Relaxed surfaces of IrPSe (P213)

Miller indices refer to the conventional cell with roughly a = 5.8 Å. A slab's termination, or an adsorbate's site, needn't be the most stable one. Unless it was free, the lattice is the bulk crystal's, which may come from another functional.

A (100) slab (8 Ir, 8 P and 8 Se atoms), relaxed in r2SCAN:
24
Lattice="5.8296 0 0 0 5.8296 0 0 0 24.4071" pbc="T T F"
Se 2.268 2.226 7.113
P 0.759 5.072 7.262
Ir 5.816 3.054 7.915
Ir 2.81 5.779 8.01
Se 5.177 0.686 8.418
P 3.595 3.587 8.489
P 2.255 0.681 10.071
Se 0.675 3.583 10.093
Ir 3.005 2.826 10.663
Ir 0.084 0.087 10.817
P 5.155 2.238 11.424
Se 3.592 5.157 11.411
Se 2.237 2.242 12.996
P 0.674 5.153 12.983
Ir 5.746 3.002 13.59
Ir 2.825 5.741 13.744
Se 5.155 0.668 14.314
P 3.575 3.596 14.336
P 2.235 0.672 15.918
Se 0.652 3.601 15.989
Ir 3.019 2.865 16.397
Ir 0.014 0.139 16.492
P 5.07 2.157 17.145
Se 3.562 5.141 17.294

A (201) slab (16 Ir, 16 P and 16 Se atoms), relaxed in r2SCAN:
48
Lattice="5.8296 0 0 0 13.0353 0 0 0 24.2542" pbc="T T F"
P 3.097 1.671 7.244
P 2.14 11.239 7.434
Ir 2.918 3.77 7.814
Se 3.575 9.469 7.781
Se 2.238 6.196 7.86
Ir 0.064 10.418 7.883
Se 5.304 4.206 8.259
Se 0.647 0.931 8.438
Ir 3.012 12.991 8.737
Ir 5.783 6.619 8.945
P 5.188 12.128 9.188
P 0.7 8.785 9.357
P 3.572 6.801 9.717
P 2.3 3.506 9.917
Ir 0.139 2.64 10.243
Ir 2.847 9.004 10.235
Se 3.641 1.682 10.473
Se 2.288 11.427 10.604
Se 5.164 9.427 11.101
Se 0.671 6.116 11.165
Ir 3.008 5.171 11.363
Ir 5.787 11.847 11.445
P 5.17 4.295 11.743
P 0.707 1.01 11.849
P 3.622 12.025 12.405
P 2.256 8.74 12.511
Ir 2.872 1.188 12.809
Ir 0.093 7.864 12.891
Se 3.586 6.92 13.089
Se 2.249 3.608 13.154
Se 5.203 1.608 13.65
Se 0.726 11.354 13.781
Ir 5.761 4.031 14.019
Ir 3.054 10.395 14.011
P 5.215 9.53 14.338
P 0.657 6.234 14.537
P 3.615 4.251 14.897
P 2.273 0.908 15.066
Ir 2.868 6.416 15.309
Ir 0.097 0.044 15.517
Se 3.562 12.105 15.817
Se 2.39 8.829 15.995
Ir 2.978 2.618 16.372
Se 5.153 6.839 16.394
Ir 0.003 9.265 16.44
Se 0.661 3.566 16.473
P 5.055 1.796 16.821
P 0.182 11.365 17.01

A (110) slab (12 Ir, 12 P and 12 Se atoms), relaxed in r2SCAN:
36
Lattice="5.8296 0 0 0 8.2443 0 0 0 26.8486" pbc="T T F"
Se 0.489 6.216 7.085
Se 3.465 3.225 7.991
Ir 5.713 0.006 8.51
Ir 5.772 4.062 8.521
P 2.012 5.011 8.476
P 3.609 0.024 9.172
P 0.528 2.01 9.386
Ir 2.969 6.212 10.215
Ir 2.745 1.921 10.253
P 5.101 5.201 10.349
Se 0.667 7.116 10.416
Se 5.08 2.054 11.315
Se 2.196 4.113 11.431
P 2.206 0.952 12.353
Ir 5.696 4.238 12.398
Se 3.562 7.302 12.389
Ir 0.047 8.241 12.546
P 3.543 4.128 13.326
P 0.628 6.177 13.522
Ir 2.962 2.064 14.303
P 5.121 1.109 14.496
Se 0.647 3.003 14.459
Ir 2.781 6.067 14.45
Se 5.111 6.192 15.417
Se 2.165 0.007 15.534
Se 3.581 3.189 16.433
P 2.186 5.105 16.499
Ir 5.66 0.14 16.595
Ir 0.054 4.093 16.634
P 3.443 0.051 17.463
P 0.694 2.037 17.677
Ir 2.798 2.056 18.339
Ir 2.858 6.243 18.328
P 4.926 5.295 18.372
Se 0.55 7.08 18.857
Se 3.404 4.089 19.764

A (111) slab (16 Ir, 16 P and 16 Se atoms), relaxed in r2SCAN with the first 19 atoms held:
48
Lattice="8.2443 0 0 4.1221 7.1397 0 0 0 28.1597" pbc="T T F"
P 7.131 3.023 11.679
P 10.305 4.664 11.679
P 7.297 6.593 11.679
Se 5.072 0.548 12.453
Se 2.061 2.474 12.453
Se 5.234 4.118 12.453
P 0 0 13.226
Ir 8.127 2.312 13.701
Ir 10.422 5.882 13.701
Ir 6.183 6.085 13.701
Ir 4.122 2.38 13.891
Se 8.244 4.76 14.268
P 3.008 0.643 15.044
P 6.183 2.284 15.044
P 3.175 4.213 15.044
Se 6.183 0.094 15.819
Se 1.112 1.738 15.819
Se 5.072 5.308 15.819
P 8.244 4.76 16.591
Ir 0 0 7.381
P 7.324 1.756 8.34
P 11.306 5.465 8.34
P 6.103 7.059 8.34
Se 9.184 2.976 9
Se 6.23 4.838 9
Se 9.319 6.465 9
P 4.122 2.38 10.013
Ir 2.211 1.16 10.328
Ir 6.134 1.335 10.328
Ir 4.021 4.645 10.328
Ir 8.244 4.76 10.538
Se 0 0 10.911
Ir 6.304 3.514 17.075
Ir 10.293 3.703 17.075
Ir 8.135 7.063 17.075
Ir 0 0 17.232
Se 4.122 2.38 17.588
P 7.321 1.842 18.372
P 11.233 5.419 18.372
P 6.179 7.019 18.372
Se 9.191 2.978 19.274
Se 6.228 4.831 19.274
Se 9.314 6.471 19.274
P 4.122 2.38 19.888
Ir 2.119 1.168 20.209
Ir 6.173 1.251 20.209
Ir 4.074 4.721 20.209
Se 0 0 21.003
